Relaxed structures: Zn(0001) on ZrN(001) (rock salt structure)

The metal film is strained to fit the substrate, and the learned potential PET-MAD placed it. DFT then relaxed the substrate's upper half and the film's two nearest planes, with the rest of the film rigid.

The interface (32 N, 56 Zn and 32 Zr atoms), relaxed in r2SCAN+rVV10:
120
Lattice="3.2365 3.2365 0 -12.9461 12.9461 0 0 0 27.8799" pbc="T T F"
N 0 -0.001 5.5
N -3.236 3.236 5.5
N 0 3.236 5.5
N -6.473 6.473 5.5
N -3.236 6.473 5.5
N -9.709 9.709 5.5
N -6.473 9.709 5.5
N -9.709 12.946 5.5
Zr -1.618 1.618 5.649
Zr 1.618 1.618 5.649
Zr -4.855 4.855 5.649
Zr -1.618 4.854 5.649
Zr -8.092 8.091 5.649
Zr -4.855 8.091 5.649
Zr -11.328 11.328 5.649
Zr -8.091 11.328 5.649
Zr 0 0 7.828
N -1.618 1.618 7.828
N 1.618 1.618 7.828
Zr -3.236 3.237 7.828
Zr 0 3.236 7.828
N -4.855 4.855 7.828
N -1.618 4.855 7.828
Zr -6.473 6.473 7.828
Zr -3.236 6.473 7.828
N -8.091 8.091 7.828
N -4.855 8.091 7.828
Zr -9.71 9.71 7.828
Zr -6.473 9.71 7.828
N -11.328 11.328 7.828
N -8.091 11.328 7.828
Zr -9.71 12.946 7.828
Zr -1.612 1.616 10.097
Zr 1.621 1.619 10.095
Zr -4.855 4.859 10.098
Zr -1.616 4.857 10.102
Zr -8.086 8.09 10.097
Zr -4.852 8.093 10.11
Zr -11.329 11.333 10.098
Zr -8.088 11.329 10.1
N 0.001 0.001 10.219
N -3.234 3.237 10.188
N 0.001 3.238 10.171
N -6.471 6.474 10.18
N -3.238 6.477 10.217
N -9.709 9.712 10.184
N -6.469 9.708 10.217
N -9.707 12.947 10.173
N -1.609 1.616 12.335
N -4.841 4.848 12.297
N -1.623 4.865 12.325
N -8.098 8.103 12.294
N -11.329 11.336 12.334
N -8.081 11.323 12.322
N -11.324 14.565 12.293
Zr 0.03 3.217 12.427
Zr -3.242 3.25 12.438
Zr -6.469 6.481 12.444
N -4.851 8.096 12.365
Zr -9.693 9.701 12.432
Zr -9.726 12.974 12.429
Zr 0.002 0.001 12.501
Zr -3.225 6.467 12.487
Zr -6.478 9.719 12.487
Zn 1.464 4.993 14.606
Zn -4.847 8.081 14.601
Zn -7.933 14.398 14.607
Zn -1.28 4.527 14.682
Zn -8.395 11.644 14.674
Zn -2.304 8.776 15.23
Zn 0.643 2.568 15.306
Zn -4.123 10.59 15.284
Zn -6.001 12.47 15.344
Zn -10.33 13.549 15.325
Zn -3.048 6.26 15.415
Zn -0.453 6.92 15.357
Zn -6.662 9.872 15.412
Zn -9.713 16.152 15.413
Zn -2.194 3.293 17.528
Zn 0.322 4.008 17.548
Zn -5.907 7.007 17.542
Zn -9.623 10.726 17.523
Zn -0.39 1.478 17.565
Zn -4.073 5.156 17.579
Zn -1.49 5.812 17.566
Zn -3.38 7.71 17.59
Zn -7.762 8.85 17.578
Zn -5.207 9.538 17.59
Zn -7.105 11.431 17.562
Zn -11.442 12.529 17.564
Zn -8.908 13.242 17.563
Zn -10.777 15.09 17.561
Zn -1.831 1.839 19.857
Zn 0.712 2.533 19.857
Zn -3.68 3.689 19.857
Zn -1.137 4.382 19.857
Zn -5.53 5.538 19.857
Zn -2.987 6.232 19.857
Zn -7.379 7.388 19.857
Zn -4.836 8.081 19.857
Zn -9.228 9.237 19.857
Zn -6.685 9.931 19.857
Zn -11.078 11.086 19.857
Zn -8.535 11.78 19.857
Zn -12.927 12.936 19.857
Zn -10.384 13.629 19.857
Zn -0.367 1.454 22.227
Zn -2.216 3.303 22.227
Zn 0.327 3.997 22.227
Zn -4.065 5.153 22.227
Zn -1.522 5.846 22.227
Zn -5.915 7.002 22.227
Zn -3.372 7.696 22.227
Zn -7.764 8.852 22.227
Zn -5.221 9.545 22.227
Zn -9.614 10.701 22.227
Zn -7.071 11.395 22.227
Zn -11.463 12.551 22.227
Zn -8.92 13.244 22.227
Zn -10.77 15.094 22.227

The substrate's slab alone (32 N and 32 Zr atoms), relaxed in r2SCAN+rVV10:
64
Lattice="3.2365 3.2365 0 -12.9461 12.9461 0 0 0 27.8799" pbc="T T F"
N 0 -0.001 5.5
N -3.236 3.236 5.5
N 0 3.236 5.5
N -6.473 6.473 5.5
N -3.236 6.473 5.5
N -9.709 9.709 5.5
N -6.473 9.709 5.5
N -9.709 12.946 5.5
Zr -1.618 1.618 5.649
Zr 1.618 1.618 5.649
Zr -4.855 4.855 5.649
Zr -1.618 4.854 5.649
Zr -8.092 8.091 5.649
Zr -4.855 8.091 5.649
Zr -11.328 11.328 5.649
Zr -8.091 11.328 5.649
Zr 0 0 7.828
N -1.618 1.618 7.828
N 1.618 1.618 7.828
Zr -3.236 3.237 7.828
Zr 0 3.236 7.828
N -4.855 4.855 7.828
N -1.618 4.855 7.828
Zr -6.473 6.473 7.828
Zr -3.236 6.473 7.828
N -8.091 8.091 7.828
N -4.855 8.091 7.828
Zr -9.71 9.71 7.828
Zr -6.473 9.71 7.828
N -11.328 11.328 7.828
N -8.091 11.328 7.828
Zr -9.71 12.946 7.828
N 0 0 10.144
Zr -1.618 1.618 10.111
Zr 1.618 1.618 10.111
N 0 3.236 10.144
Zr -4.855 4.854 10.111
Zr -1.619 4.854 10.111
N -6.473 6.473 10.144
N -3.237 6.473 10.144
N 0 6.473 10.144
Zr -8.092 8.091 10.111
Zr -4.855 8.091 10.111
N -9.71 9.709 10.144
N -6.473 9.709 10.144
Zr -11.328 11.328 10.111
Zr -8.092 11.328 10.111
N -9.71 12.946 10.144
Zr 0 3.236 12.31
Zr 3.236 3.236 12.31
Zr -3.237 6.473 12.31
Zr 0 6.472 12.31
Zr -6.473 9.709 12.31
Zr -3.237 9.709 12.31
Zr -9.71 12.946 12.31
Zr -6.473 12.946 12.31
N 1.618 1.618 12.455
N -1.619 4.854 12.455
N 1.618 4.854 12.455
N -4.855 8.091 12.455
N -1.619 8.091 12.455
N -8.092 11.327 12.455
N -4.855 11.327 12.455
N -8.092 14.564 12.455

The strained film alone (56 Zn atoms), relaxed in r2SCAN+rVV10:
56
Lattice="3.2365 3.2365 0 -12.9461 12.9461 0 0 0 27.8799" pbc="T T F"
Zn 0.657 2.353 14.724
Zn -1.193 4.202 14.724
Zn 1.35 4.896 14.724
Zn -3.042 6.052 14.724
Zn -0.499 6.745 14.724
Zn -4.891 7.901 14.724
Zn -2.348 8.595 14.724
Zn -6.741 9.751 14.724
Zn -4.198 10.444 14.724
Zn -8.59 11.6 14.724
Zn -6.047 12.294 14.724
Zn -10.44 13.45 14.724
Zn -7.897 14.143 14.724
Zn -9.746 15.993 14.724
Zn -0.418 1.275 17.131
Zn -2.267 3.124 17.131
Zn 0.276 3.818 17.131
Zn -4.117 4.974 17.131
Zn -1.574 5.667 17.131
Zn -5.966 6.823 17.131
Zn -3.423 7.517 17.131
Zn -7.816 8.673 17.131
Zn -5.273 9.366 17.131
Zn -9.665 10.522 17.131
Zn -7.122 11.216 17.131
Zn -11.515 12.372 17.131
Zn -8.972 13.065 17.131
Zn -10.821 14.915 17.131
Zn 0.661 2.358 19.478
Zn -1.189 4.207 19.478
Zn 1.354 4.901 19.478
Zn -3.038 6.057 19.478
Zn -0.495 6.75 19.478
Zn -4.887 7.906 19.478
Zn -2.344 8.6 19.478
Zn -6.737 9.756 19.478
Zn -4.194 10.449 19.478
Zn -8.586 11.605 19.478
Zn -6.043 12.299 19.478
Zn -10.436 13.455 19.478
Zn -7.893 14.148 19.478
Zn -9.742 15.998 19.478
Zn -0.418 1.279 21.848
Zn -2.267 3.129 21.848
Zn 0.276 3.822 21.848
Zn -4.117 4.978 21.848
Zn -1.574 5.672 21.848
Zn -5.966 6.827 21.848
Zn -3.423 7.521 21.848
Zn -7.816 8.677 21.848
Zn -5.273 9.37 21.848
Zn -9.665 10.526 21.848
Zn -7.122 11.22 21.848
Zn -11.515 12.376 21.848
Zn -8.972 13.069 21.848
Zn -10.821 14.919 21.848
